Relaxed structures from a DFT study of interstitial F at the (111) twin boundary in MnP-type NiSi

They can include metastable forms and reference structures, such as a clean host or a free molecule. Learned potentials proposed many of the starting structures, and made any amorphous part.

A periodic cell (1 F, 120 Ni and 120 Si atoms), relaxed in r2SCAN with the first 42 atoms held:
241
Lattice="10.3848 6.2326 0 -7.9396 6.2326 0 0 0 25.4229" pbc="T T T"
Ni 0.103 1.314 0
Ni -0.793 5.013 0
Ni 5.316 5.013 0
Ni -1.729 7.547 0
Ni 4.38 7.547 0
Ni 3.484 11.246 0
Si -4.029 7.242 1.133
Si 2.079 7.241 1.133
Si 8.188 7.241 1.133
Ni 2.18 2.553 1.3
Si -0.035 3.245 1.3
Si -2.482 4.264 1.333
Si 3.626 4.264 1.333
Ni 0.349 8.785 1.3
Ni 6.457 8.785 1.3
Si -1.867 9.478 1.3
Si 4.241 9.478 1.3
Si 1.794 10.497 1.333
Ni -4.705 5.041 1.553
Ni 1.403 5.041 1.553
Ni 7.512 5.041 1.553
Si -6.441 6.582 1.653
Si -0.333 6.581 1.653
Si 5.776 6.581 1.653
Si -6.441 6.582 23.769
Si -0.333 6.581 23.769
Si 5.776 6.581 23.769
Ni -4.705 5.041 23.87
Ni 1.403 5.041 23.87
Ni 7.512 5.041 23.87
Ni 2.18 2.553 24.123
Si -0.035 3.245 24.123
Si -2.482 4.264 24.09
Si 3.626 4.264 24.09
Ni 0.349 8.785 24.123
Ni 6.457 8.785 24.123
Si -1.867 9.478 24.123
Si 4.241 9.478 24.123
Si 1.794 10.497 24.09
Si -4.029 7.242 24.29
Si 2.079 7.241 24.29
Si 8.188 7.241 24.29
Ni -2.552 6.248 2.476
Ni 3.555 6.246 2.482
Ni 9.666 6.249 2.476
Ni -1.694 2.524 2.752
Ni -3.528 8.759 2.751
Ni 2.583 8.759 2.752
Si 2.142 2.175 3.499
Si 0.312 8.406 3.496
Si 6.416 8.403 3.495
Ni 0.43 3.693 3.662
Ni -1.401 9.927 3.651
Ni 4.708 9.927 3.657
Si -4.285 5.481 3.8
Si 1.824 5.475 3.804
Si 7.931 5.479 3.797
Si -1.821 4.498 3.869
Si 4.286 4.495 3.882
Si 2.458 10.734 3.874
Ni -6.515 6.242 3.994
Ni -0.407 6.238 3.986
Ni 5.697 6.237 3.993
Si -0.298 1.532 4.237
Si -2.129 7.768 4.228
Si 3.982 7.769 4.237
Ni -4.384 7.479 4.979
Ni 1.731 7.477 4.972
Ni 7.832 7.473 4.973
Ni -3.534 3.736 5.217
Ni 2.569 3.739 5.238
Ni 0.741 9.977 5.219
Si 0.314 3.427 5.944
Si -1.529 9.67 5.926
Si 4.596 9.671 5.939
Ni -1.39 4.959 6.143
Ni 4.71 4.959 6.165
Ni 2.888 11.204 6.154
Si -6.101 6.727 6.302
Si -0.005 6.735 6.277
Si 6.109 6.718 6.296
Si -3.644 5.725 6.372
Si 2.463 5.734 6.39
Si 8.572 5.727 6.378
Ni -0.421 1.258 6.524
Ni -2.258 7.496 6.506
Ni 3.857 7.5 6.523
Si -2.126 2.787 6.714
Si 3.977 2.788 6.747
Si 2.159 9.042 6.713
Ni -0.106 8.748 7.413
Ni 6.004 8.714 7.434
Ni 1.716 2.477 7.45
Ni -5.364 4.978 7.698
Ni 0.733 4.98 7.704
Ni 6.858 4.967 7.698
Si -1.549 4.659 8.413
Si 4.606 4.678 8.45
Si 2.777 10.934 8.447
Ni -3.24 6.215 8.683
Ni 2.88 6.218 8.71
Ni 8.982 6.206 8.697
Si 0.012 1.708 8.815
Si 0.661 7.034 8.766
Si -1.826 7.975 8.77
Si 4.307 7.961 8.805
Si -5.473 6.968 8.894
Si 6.758 6.967 8.853
Ni -2.245 2.508 8.992
Ni 3.863 2.524 9.041
Ni 2.074 8.779 8.981
Si -3.959 4.034 9.179
Si 2.168 4.029 9.153
Si 0.337 10.271 9.19
Ni -0.152 3.675 9.921
Ni 6.009 3.679 9.939
Ni 4.169 9.935 9.938
Ni -1.048 6.216 10.059
Ni -7.21 6.218 10.23
Ni 5.052 6.197 10.179
Si -3.302 5.882 11.003
Si 8.899 5.861 11.05
Ni 1.13 7.447 10.994
Si 2.927 5.904 11.074
Ni -5.048 7.408 11.142
Ni 7.152 7.384 11.111
Si 0.648 5.282 11.156
Si 0.666 1.98 11.398
Si -1.832 2.931 11.369
Si 4.387 2.932 11.412
Ni 2.192 3.647 11.368
Ni -4.045 3.659 11.378
Si -1.133 8.136 11.356
Si 4.933 8.172 11.364
Si 2.507 9.247 11.389
Ni 0.283 9.879 11.394
Si -5.734 5.225 11.576
Si 6.496 5.19 11.575
Ni -1.037 1.202 12.712
Ni -2.277 4.772 12.712
Ni 4.234 4.874 12.71
F -0.172 5.222 12.712
Ni -2.833 7.395 12.711
Ni 3.229 7.481 12.711
Ni 2.355 11.152 12.71
Si -5.735 5.225 13.847
Si 6.496 5.19 13.848
Si 0.667 1.979 14.025
Si 4.387 2.932 14.01
Ni -4.046 3.659 14.043
Si 2.507 9.247 14.033
Ni 0.282 9.878 14.028
Si -1.832 2.932 14.055
Ni 2.192 3.647 14.054
Si -1.132 8.135 14.066
Si 4.934 8.17 14.058
Si 0.648 5.282 14.268
Si 2.928 5.903 14.347
Ni -5.048 7.408 14.28
Ni 7.152 7.383 14.313
Si -3.303 5.882 14.42
Si 8.899 5.86 14.373
Ni 1.131 7.446 14.429
Ni -7.211 6.218 15.194
Ni 5.052 6.196 15.244
Ni -1.049 6.216 15.364
Ni -0.152 3.674 15.502
Ni 6.01 3.678 15.483
Ni 4.17 9.935 15.484
Si -3.959 4.034 16.243
Si 0.337 10.271 16.232
Si 2.168 4.029 16.269
Ni -2.245 2.507 16.43
Ni 3.863 2.524 16.38
Ni 2.074 8.779 16.441
Si -5.474 6.969 16.529
Si 0.012 1.708 16.609
Si 6.758 6.968 16.57
Si 4.306 7.96 16.618
Ni -3.241 6.215 16.74
Ni 2.879 6.218 16.713
Ni 8.982 6.206 16.727
Si 0.66 7.034 16.656
Si -1.828 7.975 16.653
Si -1.549 4.658 17.009
Si 4.606 4.678 16.972
Si 2.777 10.934 16.976
Ni -5.364 4.978 17.724
Ni 0.733 4.98 17.719
Ni 6.858 4.967 17.725
Ni 1.716 2.477 17.973
Ni -0.107 8.747 18.01
Ni 6.004 8.713 17.989
Si -2.126 2.787 18.709
Si 3.976 2.788 18.676
Si 2.159 9.042 18.71
Ni -0.421 1.258 18.9
Ni -2.259 7.495 18.917
Ni 3.856 7.5 18.899
Si -3.644 5.725 19.05
Si 2.462 5.734 19.032
Si 8.573 5.727 19.044
Si -6.102 6.726 19.121
Si -0.006 6.735 19.146
Si 6.108 6.718 19.127
Ni -1.391 4.96 19.279
Ni 4.709 4.959 19.257
Ni 2.888 11.204 19.268
Si 0.313 3.428 19.479
Si -1.53 9.67 19.497
Si 4.595 9.671 19.484
Ni -3.535 3.736 20.205
Ni 2.569 3.74 20.184
Ni 0.74 9.977 20.203
Ni -4.385 7.479 20.444
Ni 7.831 7.473 20.449
Ni 1.729 7.477 20.45
Si -0.299 1.532 21.186
Si -2.13 7.768 21.195
Si 3.981 7.769 21.186
Ni -6.515 6.242 21.429
Ni -0.407 6.238 21.436
Ni 5.696 6.237 21.429
Si 4.285 4.495 21.54
Si 2.458 10.734 21.548
Si -1.821 4.498 21.553
Si -4.285 5.481 21.623
Si 1.824 5.475 21.62
Si 7.931 5.478 21.626
Ni 0.43 3.692 21.762
Ni -1.401 9.926 21.772
Ni 4.708 9.927 21.767
Si 2.142 2.176 21.924
Si 0.311 8.406 21.927
Si 6.415 8.403 21.928
Ni -1.695 2.525 22.671
Ni -3.529 8.759 22.672
Ni 2.582 8.759 22.671
Ni -2.551 6.248 22.946
Ni 3.555 6.246 22.94
Ni 9.666 6.249 22.946

A periodic cell (1 F, 120 Ni and 120 Si atoms), relaxed in r2SCAN with the first 42 atoms held:
241
Lattice="10.3848 6.2326 0 -7.9396 6.2326 0 0 0 25.4229" pbc="T T T"
Ni 0.103 1.314 0
Ni -0.793 5.013 0
Ni 5.316 5.013 0
Ni -1.729 7.547 0
Ni 4.38 7.547 0
Ni 3.484 11.246 0
Si -4.029 7.242 1.133
Si 2.079 7.241 1.133
Si 8.188 7.241 1.133
Ni 2.18 2.553 1.3
Si -0.035 3.245 1.3
Si -2.482 4.264 1.333
Si 3.626 4.264 1.333
Ni 0.349 8.785 1.3
Ni 6.457 8.785 1.3
Si -1.867 9.478 1.3
Si 4.241 9.478 1.3
Si 1.794 10.497 1.333
Ni -4.705 5.041 1.553
Ni 1.403 5.041 1.553
Ni 7.512 5.041 1.553
Si -6.441 6.582 1.653
Si -0.333 6.581 1.653
Si 5.776 6.581 1.653
Si -6.441 6.582 23.769
Si -0.333 6.581 23.769
Si 5.776 6.581 23.769
Ni -4.705 5.041 23.87
Ni 1.403 5.041 23.87
Ni 7.512 5.041 23.87
Ni 2.18 2.553 24.123
Si -0.035 3.245 24.123
Si -2.482 4.264 24.09
Si 3.626 4.264 24.09
Ni 0.349 8.785 24.123
Ni 6.457 8.785 24.123
Si -1.867 9.478 24.123
Si 4.241 9.478 24.123
Si 1.794 10.497 24.09
Si -4.029 7.242 24.29
Si 2.079 7.241 24.29
Si 8.188 7.241 24.29
Ni -2.553 6.243 2.48
Ni 3.557 6.245 2.477
Ni 9.666 6.247 2.482
Ni -1.692 2.523 2.753
Ni -3.524 8.756 2.753
Ni 2.581 8.755 2.754
Si 2.144 2.165 3.495
Si 0.313 8.396 3.498
Si 6.423 8.399 3.498
Ni 0.434 3.688 3.658
Ni -1.395 9.921 3.659
Ni 4.712 9.917 3.653
Si -4.284 5.471 3.802
Si 1.828 5.468 3.802
Si 7.936 5.473 3.802
Si -1.819 4.491 3.881
Si 4.293 4.494 3.872
Si 2.461 10.729 3.874
Ni -6.513 6.237 3.999
Ni -0.405 6.231 3.995
Ni 5.704 6.235 3.992
Si -0.295 1.532 4.241
Si -2.124 7.762 4.232
Si 3.979 7.758 4.23
Ni -4.376 7.472 4.978
Ni 1.726 7.462 4.982
Ni 7.837 7.47 4.978
Ni -3.537 3.727 5.235
Ni 2.585 3.724 5.222
Ni 0.749 9.96 5.223
Si 0.325 3.423 5.94
Si 4.589 9.639 5.932
Si -1.507 9.65 5.94
Ni 4.725 4.95 6.146
Ni -1.385 4.947 6.162
Ni 2.887 11.182 6.152
Si -6.094 6.713 6.307
Si 0.012 6.706 6.309
Si 6.12 6.712 6.301
Si -3.639 5.721 6.365
Si 2.463 5.704 6.381
Si 8.581 5.721 6.375
Ni -0.414 1.256 6.526
Ni -2.239 7.479 6.513
Ni 3.856 7.469 6.511
Si -2.128 2.778 6.735
Si 3.995 2.782 6.738
Si 2.152 9.009 6.728
Ni 1.74 2.483 7.435
Ni -0.105 8.699 7.447
Ni 5.993 8.697 7.455
Ni -5.355 4.944 7.667
Ni 0.75 4.952 7.717
Ni 6.87 4.962 7.693
Si -1.51 4.67 8.44
Si 4.606 4.663 8.423
Si 2.761 10.909 8.431
Ni -3.228 6.182 8.669
Ni 2.864 6.169 8.7
Ni 8.99 6.201 8.695
Si 0.037 1.715 8.801
Si -5.46 6.963 8.84
Si -1.837 7.94 8.799
Si 4.287 7.879 8.782
Si 0.637 6.956 8.878
Si 6.761 6.952 8.878
Ni -2.23 2.507 9.014
Ni 3.879 2.523 9.026
Ni 2.037 8.73 9.005
Si -3.965 4.013 9.189
Si 2.156 4.007 9.216
Si 0.347 10.262 9.181
Ni 4.179 9.855 9.825
Ni 6.036 3.7 9.898
Ni -0.136 3.708 9.951
Ni -7.169 6.197 10.172
Ni -1.096 6.212 10.229
Ni 5.021 6.157 10.184
Si -3.168 5.629 10.952
Si 8.881 5.87 11.027
Si 2.803 5.891 11.064
Ni 1.042 7.407 11.126
Ni 7.14 7.397 11.141
Si 0.625 2.005 11.259
Si -1.823 2.963 11.415
Si 4.392 3.198 11.407
Ni -4.087 3.633 11.417
Ni 2.131 3.685 11.418
Si 4.905 8.113 11.36
Si -1.174 8.199 11.353
Si 2.478 9.164 11.379
Ni 0.261 9.898 11.392
F -4.244 6.792 11.458
Si 0.399 5.224 11.585
Si 6.47 5.193 11.583
Si 4.274 11.015 11.671
Ni -1.103 1.222 12.709
Ni -1.883 4.92 12.722
Ni -6.741 6.666 12.685
Ni 3.231 7.447 12.733
Ni 2.16 11.008 12.728
Ni 4.204 5.001 12.789
Ni -2.783 7.528 12.788
Si -5.571 5.246 13.94
Si 0.389 5.234 13.854
Si 6.489 5.243 13.855
Si -1.778 2.994 14.025
Si 4.316 3.027 14.031
Ni -3.979 3.673 14.031
Ni 2.119 3.7 14.039
Ni 0.262 9.918 14.035
Si 0.641 2.034 14.13
Si -1.142 8.212 14.093
Si 4.937 8.201 14.05
Si 2.487 9.184 14.067
Ni 1.052 7.422 14.319
Ni 7.161 7.431 14.285
Si -3.249 5.9 14.398
Si 2.786 5.901 14.413
Si 8.895 5.891 14.396
Ni -5 7.458 14.385
Ni -7.179 6.226 15.225
Ni -1.075 6.224 15.231
Ni 5.018 6.223 15.217
Ni -0.119 3.724 15.496
Ni 5.996 3.715 15.48
Ni 4.17 9.943 15.494
Si -3.944 4.053 16.243
Si 2.165 4.06 16.246
Si 0.328 10.28 16.243
Ni -2.234 2.537 16.409
Ni 3.874 2.54 16.42
Ni 2.045 8.763 16.421
Si 6.753 6.985 16.541
Si 0.016 1.738 16.628
Si -5.469 6.991 16.593
Si 0.647 6.986 16.566
Si -1.817 7.98 16.627
Si 4.295 7.967 16.615
Ni -3.228 6.23 16.736
Ni 2.877 6.229 16.745
Ni 8.984 6.223 16.728
Si -1.513 4.7 16.986
Si 4.602 4.699 16.98
Si 2.77 10.935 16.965
Ni -5.354 4.979 17.74
Ni 0.747 4.982 17.73
Ni 6.853 4.985 17.72
Ni 1.727 2.499 17.993
Ni -0.102 8.727 17.987
Ni 6.003 8.725 17.974
Si -2.125 2.801 18.689
Si 3.987 2.806 18.693
Si 2.156 9.036 18.696
Ni -0.421 1.269 18.901
Ni -2.248 7.504 18.903
Ni 3.858 7.502 18.899
Si 8.573 5.733 19.042
Si -3.638 5.741 19.05
Si 2.467 5.737 19.05
Si -6.103 6.733 19.129
Si 0.005 6.733 19.127
Si 6.114 6.734 19.117
Ni -1.389 4.97 19.266
Ni 4.72 4.972 19.267
Ni 2.885 11.204 19.258
Si 0.313 3.439 19.488
Si -1.514 9.675 19.482
Si 4.589 9.667 19.483
Ni -3.537 3.746 20.19
Ni 2.575 3.746 20.197
Ni 0.745 9.977 20.198
Ni -4.38 7.486 20.447
Ni 1.726 7.483 20.448
Ni 7.833 7.483 20.442
Si -0.299 1.539 21.187
Si -2.127 7.773 21.187
Si 3.98 7.771 21.185
Ni -6.517 6.245 21.428
Ni -0.409 6.243 21.431
Ni 5.702 6.245 21.427
Si -1.821 4.5 21.544
Si 4.29 4.503 21.547
Si 2.461 10.734 21.543
Si -4.285 5.484 21.623
Si 1.824 5.483 21.624
Si 7.933 5.484 21.621
Ni 0.43 3.698 21.767
Ni -1.4 9.932 21.763
Ni 4.71 9.93 21.765
Si 2.141 2.179 21.926
Si 0.309 8.41 21.927
Si 6.419 8.41 21.924
Ni -1.696 2.528 22.671
Ni -3.527 8.761 22.67
Ni 2.582 8.761 22.67
Ni -2.551 6.249 22.945
Ni 9.666 6.249 22.944
Ni 3.559 6.251 22.945

A periodic cell (120 Ni and 120 Si atoms), relaxed in r2SCAN with the first 42 atoms held:
240
Lattice="10.3848 6.2326 0 -7.9396 6.2326 0 0 0 25.4229" pbc="T T T"
Ni 0.103 1.314 0
Ni -0.793 5.013 0
Ni 5.316 5.013 0
Ni -1.729 7.547 0
Ni 4.38 7.547 0
Ni 3.484 11.246 0
Si -4.029 7.242 1.133
Si 2.079 7.241 1.133
Si 8.188 7.241 1.133
Ni 2.18 2.553 1.3
Si -0.035 3.245 1.3
Si -2.482 4.264 1.333
Si 3.626 4.264 1.333
Ni 0.349 8.785 1.3
Ni 6.457 8.785 1.3
Si -1.867 9.478 1.3
Si 4.241 9.478 1.3
Si 1.794 10.497 1.333
Ni -4.705 5.041 1.553
Ni 1.403 5.041 1.553
Ni 7.512 5.041 1.553
Si -6.441 6.582 1.653
Si -0.333 6.581 1.653
Si 5.776 6.581 1.653
Si -6.441 6.582 23.769
Si -0.333 6.581 23.769
Si 5.776 6.581 23.769
Ni -4.705 5.041 23.87
Ni 1.403 5.041 23.87
Ni 7.512 5.041 23.87
Ni 2.18 2.553 24.123
Si -0.035 3.245 24.123
Si -2.482 4.264 24.09
Si 3.626 4.264 24.09
Ni 0.349 8.785 24.123
Ni 6.457 8.785 24.123
Si -1.867 9.478 24.123
Si 4.241 9.478 24.123
Si 1.794 10.497 24.09
Si -4.029 7.242 24.29
Si 2.079 7.241 24.29
Si 8.188 7.241 24.29
Ni -2.555 6.246 2.484
Ni 3.554 6.247 2.483
Ni 9.663 6.246 2.486
Ni -1.696 2.525 2.755
Ni -3.527 8.758 2.756
Ni 2.58 8.759 2.757
Si 2.138 2.172 3.502
Si 0.306 8.403 3.5
Si 6.416 8.406 3.502
Ni 0.427 3.693 3.668
Ni -1.403 9.924 3.666
Ni 4.705 9.925 3.666
Si -4.29 5.48 3.808
Si 1.82 5.477 3.806
Si 7.928 5.478 3.809
Si -1.827 4.495 3.883
Si 4.286 4.497 3.882
Si 2.455 10.731 3.886
Ni -6.521 6.242 4.007
Ni -0.413 6.238 3.996
Ni 5.696 6.24 3.996
Si -0.304 1.534 4.247
Si -2.135 7.764 4.246
Si 3.974 7.765 4.244
Ni -4.39 7.476 4.991
Ni 1.718 7.474 4.986
Ni 7.826 7.476 4.989
Ni -3.545 3.738 5.242
Ni 2.571 3.736 5.232
Ni 0.736 9.967 5.233
Si 4.58 9.655 5.948
Si 0.318 3.427 5.953
Si -1.522 9.666 5.95
Ni -1.394 4.955 6.16
Ni 4.707 4.963 6.164
Ni 2.876 11.192 6.175
Si -6.102 6.717 6.329
Si -0.005 6.722 6.309
Si 6.104 6.722 6.31
Si -3.647 5.728 6.391
Si 2.452 5.724 6.388
Si 8.563 5.725 6.39
Ni -0.421 1.257 6.537
Ni -2.26 7.492 6.534
Ni 3.846 7.491 6.53
Si -2.134 2.788 6.74
Si 3.977 2.797 6.744
Si 2.14 9.022 6.744
Ni 1.723 2.481 7.46
Ni -0.12 8.714 7.455
Ni 5.988 8.708 7.46
Ni -5.364 4.956 7.699
Ni 0.735 4.972 7.716
Ni 6.839 4.975 7.714
Si -1.538 4.69 8.439
Si 4.586 4.687 8.456
Si 2.747 10.918 8.462
Ni -3.257 6.214 8.722
Ni 2.86 6.211 8.697
Ni 8.963 6.205 8.705
Si 0.014 1.716 8.811
Si -1.844 7.962 8.812
Si 4.27 7.957 8.816
Si -5.468 6.952 8.924
Si 0.63 6.974 8.884
Si 6.733 6.971 8.899
Ni -2.245 2.519 9.017
Ni 3.846 2.523 9.026
Ni 2.02 8.755 9.027
Si -3.962 4.023 9.202
Si 2.15 4.04 9.21
Si 0.297 10.265 9.2
Ni -0.135 3.722 9.924
Ni 5.958 3.687 9.959
Ni 4.141 9.93 9.95
Ni -7.225 6.21 10.21
Ni -1.103 6.202 10.193
Ni 4.985 6.213 10.221
Si 2.767 5.894 11.045
Si 8.843 5.874 11.039
Si -3.309 5.956 11.058
Ni 1.025 7.424 11.14
Ni 7.131 7.415 11.154
Si 0.585 2.041 11.282
Si 4.247 2.887 11.392
Si -1.812 3.005 11.403
Ni -4.009 3.668 11.428
Ni 2.084 3.704 11.415
Si -5.58 5.299 11.431
Si -1.199 8.182 11.366
Si 4.915 8.202 11.378
Si 2.464 9.198 11.398
Ni 0.227 9.899 11.404
Si 0.352 5.236 11.576
Si 6.436 5.208 11.581
Ni -1.122 1.233 12.711
Ni -1.922 4.929 12.705
Ni 4.162 4.897 12.681
Ni -6.767 6.673 12.675
Ni -2.841 7.438 12.725
Ni 3.235 7.443 12.709
Ni 2.138 11.059 12.704
Si -5.639 5.185 13.849
Si 0.388 5.223 13.844
Si 6.464 5.22 13.845
Si -1.794 3 14.018
Si 4.331 2.977 13.995
Ni -3.993 3.664 14.008
Ni 2.127 3.687 14.022
Si 4.929 8.189 14.037
Si 2.477 9.2 14.015
Ni 0.255 9.91 14.032
Si 0.633 2.035 14.127
Si -1.162 8.198 14.05
Ni -5.02 7.431 14.335
Ni 1.052 7.414 14.282
Ni 7.145 7.425 14.276
Si -3.297 5.883 14.374
Si 2.8 5.882 14.366
Si 8.871 5.888 14.387
Ni -7.192 6.211 15.196
Ni -1.094 6.213 15.203
Ni 5.012 6.218 15.215
Ni -0.131 3.722 15.488
Ni 5.987 3.703 15.473
Ni 4.15 9.933 15.458
Si -3.961 4.042 16.224
Si 2.154 4.059 16.226
Si 0.316 10.282 16.232
Ni -2.246 2.532 16.402
Ni 3.859 2.533 16.385
Ni 2.03 8.765 16.391
Si 0.635 6.98 16.532
Si 6.743 6.984 16.535
Si 0.006 1.729 16.612
Si -5.478 6.979 16.554
Si -1.829 7.964 16.606
Si 4.281 7.97 16.603
Ni -3.241 6.218 16.718
Ni 2.869 6.224 16.719
Ni 8.974 6.219 16.721
Si 2.763 10.93 16.949
Si -1.523 4.698 16.974
Si 4.591 4.692 16.964
Ni -5.365 4.974 17.719
Ni 0.739 4.98 17.713
Ni 6.843 4.982 17.713
Ni 1.72 2.49 17.97
Ni -0.114 8.719 17.965
Ni 5.996 8.72 17.967
Si -2.131 2.798 18.682
Si 3.978 2.796 18.671
Si 2.146 9.03 18.673
Ni -0.426 1.266 18.892
Ni -2.254 7.498 18.892
Ni 3.851 7.5 18.889
Si -3.646 5.735 19.035
Si 2.461 5.733 19.032
Si 8.566 5.731 19.034
Si -6.109 6.728 19.112
Si 0 6.729 19.113
Si 6.106 6.729 19.114
Ni 2.88 11.198 19.245
Ni -1.395 4.966 19.257
Ni 4.712 4.964 19.254
Si 0.311 3.435 19.475
Si -1.521 9.667 19.471
Si 4.584 9.664 19.473
Ni -3.541 3.743 20.185
Ni 2.571 3.742 20.183
Ni 0.74 9.973 20.184
Ni -4.388 7.481 20.433
Ni 1.72 7.48 20.436
Ni 7.828 7.48 20.437
Si -0.302 1.538 21.179
Si -2.133 7.769 21.179
Si 3.975 7.769 21.177
Ni -6.52 6.244 21.422
Ni -0.411 6.242 21.424
Ni 5.698 6.243 21.424
Si -1.823 4.499 21.539
Si 4.285 4.5 21.538
Si 2.456 10.732 21.534
Si -4.288 5.483 21.617
Si 1.821 5.481 21.616
Si 7.929 5.48 21.616
Ni 0.429 3.697 21.758
Ni -1.404 9.929 21.755
Ni 4.705 9.929 21.757
Si 2.14 2.178 21.921
Si 0.307 8.409 21.922
Si 6.416 8.409 21.922
Ni -1.697 2.527 22.668
Ni -3.527 8.76 22.667
Ni 2.58 8.76 22.667
Ni -2.552 6.248 22.941
Ni 3.555 6.248 22.938
Ni 9.663 6.247 22.937
